Relaxed crystal structures

GaSe2 (P-1), relaxed in r2SCAN+D4:
{"group": "P-1", "cell": {"a": 3.854, "b": 5.325, "c": 7.836, "alpha": 100.6, "beta": 96.91, "gamma": 96.56}, "sites": [["Ga", "2i", 0.2123, 0.5018, 0.333], ["Se", "2i", 0.1618, 0.6947, 0.089], ["Se", "2i", 0.3211, 0.7765, 0.6308]]}

GaHfSe3 (R-3), relaxed in r2SCAN+D4:
{"group": "R-3", "cell": {"a": 6.685, "c": 19.345}, "sites": [["Hf", "6c", 0, 0, 0.3341], ["Ga", "6c", 0, 0, 0.0609], ["Se", "18f", 0.3613, 0.0013, 0.0843]]}

YGaSe2 (R-3m), relaxed in r2SCAN+D4:
{"group": "R-3m", "cell": {"a": 4.124, "c": 22.116}, "sites": [["Y", "3a", 0, 0, 0], ["Ga", "3b", 0, 0, 0.5], ["Se", "6c", 0, 0, 0.2611]]}

GaAl2Se3 (P63/mcm), relaxed in r2SCAN+D4:
{"group": "P6_3/mcm", "cell": {"a": 6.496, "c": 16.417}, "sites": [["Ga", "4e", 0, 0, 0.1754], ["Al", "8h", "1/3", "2/3", 0.1719], ["Se", "12k", 0.3324, 0, 0.1033]]}

GaAl2Se3 (P-3c1), relaxed in r2SCAN+D4:
{"group": "P-3c1", "cell": {"a": 6.501, "c": 16.395}, "sites": [["Al", "4c", 0, 0, 0.1718], ["Al", "4d", "1/3", "2/3", 0.1666], ["Ga", "4d", "1/3", "2/3", 0.3189], ["Se", "12g", 0.3363, 0.0045, 0.1035]]}

GaAl2Se3 (P-3), relaxed in r2SCAN+D4:
{"group": "P-3", "cell": {"a": 6.522, "c": 8.183}, "sites": [["Al", "2c", 0, 0, 0.344], ["Al", "2d", "1/3", "2/3", 0.3334], ["Ga", "2d", "1/3", "2/3", 0.6376], ["Se", "6g", 0.3361, 0.0042, 0.2079]]}

GaThSe3 (R-3), relaxed in r2SCAN+D4:
{"group": "R-3", "cell": {"a": 7.234, "c": 19.688}, "sites": [["Th", "6c", 0, 0, 0.3349], ["Ga", "6c", 0, 0, 0.06], ["Se", "18f", 0.338, 0.0032, 0.0857]]}

GaAl2Se3 (C2/m), relaxed in r2SCAN+D4:
{"group": "C2/m", "cell": {"a": 16.92, "b": 3.75, "c": 9.903, "beta": 105.14}, "sites": [["Al", "4i", 0.0699, 0, 0.0896], ["Al", "4i", 0.6351, 0, 0.4306], ["Ga", "4i", 0.7463, 0, 0.3123], ["Se", "4i", 0.6568, 0, 0.6806], ["Se", "4i", 0.0477, 0, 0.3299], ["Se", "4i", 0.6586, 0, 0.0664]]}

GaAl2Se3 (C2/c), relaxed in r2SCAN+D4:
{"group": "C2/c", "cell": {"a": 11.255, "b": 6.5, "c": 16.422, "beta": 90.01}, "sites": [["Al", "8f", -0.0001, 0.3333, 0.1719], ["Al", "8f", 0.3334, 0.3334, 0.1668], ["Ga", "8f", 0.3333, 0.3332, 0.3188], ["Se", "8f", 0.0022, 0.6674, 0.1037], ["Se", "8f", 0.1659, 0.1629, 0.1038], ["Se", "8f", 0.8318, 0.1696, 0.1037]]}
